Relaxed structures from a DFT study of these cases:
- solid Ni(tmeda)(acac)2; molecular crystal, 2 formula units per primitive cell
- gaseous Ni(tmeda)(acac)2; 2 formula units per primitive cell

They can include metastable forms, forms that only their symmetry keeps from distorting, and reference structures, such as a clean host or a free molecule. Many lattices were held, and may come from another functional.

The crystal (NiC16H30N2O4, net moment 4 μB), relaxed in rev-vdW-DF2 with the lattice free:
{"group": "Pc", "cell": {"a": 8.266, "b": 9.89, "c": 13.836, "beta": 125.85}, "sites": [["C", "2a", 0.1459, 0.1746, 0.6707], ["C", "2a", 0.1773, 0.2309, 0.1794], ["C", "2a", 0.1893, 0.2393, 0.2931], ["C", "2a", 0.2181, 0.4715, 0.1579], ["C", "2a", 0.3257, 0.3051, 0.0815], ["C", "2a", 0.4249, 0.2854, 0.5048], ["C", "2a", 0.4485, 0.0772, 0.4251], ["C", "2a", 0.6045, 0.2743, 0.9681], ["C", "2a", 0.6315, 0.3941, 0.9106], ["C", "2a", 0.7329, 0.3735, 0.8583], ["C", "2a", 0.7811, 0.0745, 0.3409], ["C", "2a", 0.7833, 0.4741, 0.8076], ["C", "2a", 0.7921, 0.0254, 0.7621], ["C", "2a", 0.9028, 0.4319, 0.7617], ["C", "2a", 0.9483, 0.0907, 0.4598], ["C", "2a", 0.9635, 0.1835, 0.5424], ["H", "2a", 0.0202, 0.2416, 0.1005], ["H", "2a", 0.0582, 0.4671, 0.8253], ["H", "2a", 0.0686, 0.4778, 0.0717], ["H", "2a", 0.0765, 0.0249, 0.4914], ["H", "2a", 0.0897, 0.1631, 0.2918], ["H", "2a", 0.1117, 0.1083, 0.7208], ["H", "2a", 0.1364, 0.3384, 0.2999], ["H", "2a", 0.1778, 0.3054, 0.9938], ["H", "2a", 0.1837, 0.2747, 0.7127], ["H", "2a", 0.2066, 0.4986, 0.2305], ["H", "2a", 0.2317, 0.1319, 0.1732], ["H", "2a", 0.276, 0.1318, 0.6784], ["H", "2a", 0.3188, 0.4556, 0.6581], ["H", "2a", 0.3256, 0.2381, 0.5246], ["H", "2a", 0.3587, 0.0274, 0.451], ["H", "2a", 0.3927, 0.3939, 0.4881], ["H", "2a", 0.3981, 0.2063, 0.098], ["H", "2a", 0.421, 0.3826, 0.0815], ["H", "2a", 0.4223, 0.0267, 0.3466], ["H", "2a", 0.4446, 0.2601, 0.9279], ["H", "2a", 0.5814, 0.2735, 0.5816], ["H", "2a", 0.6077, 0.0675, 0.4985], ["H", "2a", 0.6612, 0.0928, 0.7179], ["H", "2a", 0.6647, 0.1803, 0.9582], ["H", "2a", 0.6788, 0.2947, 0.0639], ["H", "2a", 0.7825, 0.2707, 0.8602], ["H", "2a", 0.7855, 0.0309, 0.191], ["H", "2a", 0.8419, 0.4783, 0.6744], ["H", "2a", 0.9062, 0.3218, 0.7527], ["H", "2a", 0.9294, 0.0863, 0.8114], ["N", "2a", 0.3044, 0.3351, 0.1778], ["N", "2a", 0.3975, 0.2216, 0.3999], ["Ni", "2a", 0.5842, 0.3146, 0.3534], ["O", "2a", 0.5588, 0.4936, 0.4148], ["O", "2a", 0.6155, 0.1376, 0.2911], ["O", "2a", 0.7412, 0.4003, 0.2991], ["O", "2a", 0.8344, 0.273, 0.5198]]}

A free molecule (16 C, 30 H, 2 N, 1 Ni and 4 O atoms, net moment 2 μB), relaxed in rev-vdW-DF2:
53
pbc="F F F"
H 3.484 -2.387 0.451
H 1.571 3.648 -1.505
H 2.11 -1.803 3.496
H 3.039 -3.054 2.613
H 1.303 -3.298 2.991
H 3.632 -0.452 -2.352
H 2.864 -1.939 -2.927
H 4.188 -2.036 -1.721
H -0.425 2.223 -3.847
H -1.562 3.234 -2.937
H 0.095 3.836 -3.266
H 3.621 2.26 0.839
H 2.546 3.288 1.799
H 3.118 3.858 0.198
H -2.681 1.854 0.019
H -1.487 2.644 1.065
H -3.09 2.185 1.745
H -0.755 -0.284 3.081
H -2.011 0.946 3.507
H -0.416 1.443 2.829
H -0.412 -3.117 -0.669
H -2.172 -3.497 -0.648
H -1.339 -2.857 0.819
H -0.753 -1.735 -2.585
H -2.523 -2.077 -2.562
H -1.901 -0.378 -2.527
H -2.358 -1.343 1.908
H -3.695 -0.176 1.75
H -3.233 -0.051 -0.743
H -3.728 -1.675 -0.203
O 0.473 -1.357 1.425
O 1.204 -0.703 -1.293
O -0.767 1.284 -1.364
O 1.144 1.288 0.803
C 2.522 -1.892 0.311
C 1.069 2.788 -1.06
C 1.639 -1.885 1.407
C 2.265 -1.33 -0.956
C -0.055 2.28 -1.737
C 1.593 2.292 0.152
C 2.063 -2.558 2.695
C 3.311 -1.459 -2.043
C -0.501 2.948 -3.02
C 2.791 2.981 0.77
C -2.285 1.889 1.04
C -1.201 0.676 2.799
C -1.389 -2.806 -0.274
C -1.723 -1.405 -2.19
C -2.724 -0.492 1.314
C -2.921 -0.915 -0.137
N -1.719 0.585 1.423
N -1.663 -1.429 -0.717
Ni -0.161 -0.04 0.034

A free molecule (16 C, 30 H, 2 N, 1 Ni and 4 O atoms, net moment 2 μB), relaxed in rev-vdW-DF2:
53
pbc="F F F"
H -0.414 2.116 3.665
H -2.858 -3.126 0.377
H 2.933 2.305 2.754
H 2.67 0.723 3.509
H 1.837 2.166 4.167
H -3.258 2.62 1.742
H -2.697 2.384 3.429
H -3.42 1.03 2.502
H -2.748 -2.248 -2.982
H -3.853 -2.787 -1.677
H -3.77 -1.062 -2.15
H -0.253 -3.703 2.596
H -2.032 -3.843 2.412
H -1.306 -2.487 3.335
H 0.638 -1.734 -2.685
H 0.878 -2.808 -1.295
H 2.239 -2.527 -2.439
H 3.086 -0.577 0.529
H 3.662 -1.854 -0.617
H 2.297 -2.171 0.518
H 0.352 3.188 -0.224
H 1.174 3.579 -1.777
H 1.971 2.539 -0.538
H -1.543 2.403 -1.449
H -0.722 2.76 -3.014
H -1.365 1.107 -2.654
H 2.963 0.799 -1.247
H 3.074 -0.251 -2.683
H 0.662 0.319 -3.23
H 1.742 1.736 -3.265
O 1.399 0.893 1.157
O -1.452 1.013 0.702
O -1.211 -0.835 -1.389
O -0.079 -1.485 1.19
C -0.273 1.692 2.67
C -2.054 -2.41 0.204
C 1.046 1.391 2.282
C -1.426 1.507 1.879
C -2.071 -1.707 -1.015
C -1.079 -2.28 1.215
C 2.177 1.673 3.247
C -2.772 1.919 2.438
C -3.182 -1.983 -2.005
C -1.19 -3.141 2.456
C 1.367 -2.062 -1.936
C 2.779 -1.411 -0.112
C 1.015 2.797 -1.007
C -0.884 1.995 -2.227
C 2.376 0.157 -1.921
C 1.284 0.972 -2.601
N 1.799 -0.928 -1.101
N 0.393 1.604 -1.607
Ni 0.101 0.031 -0.125
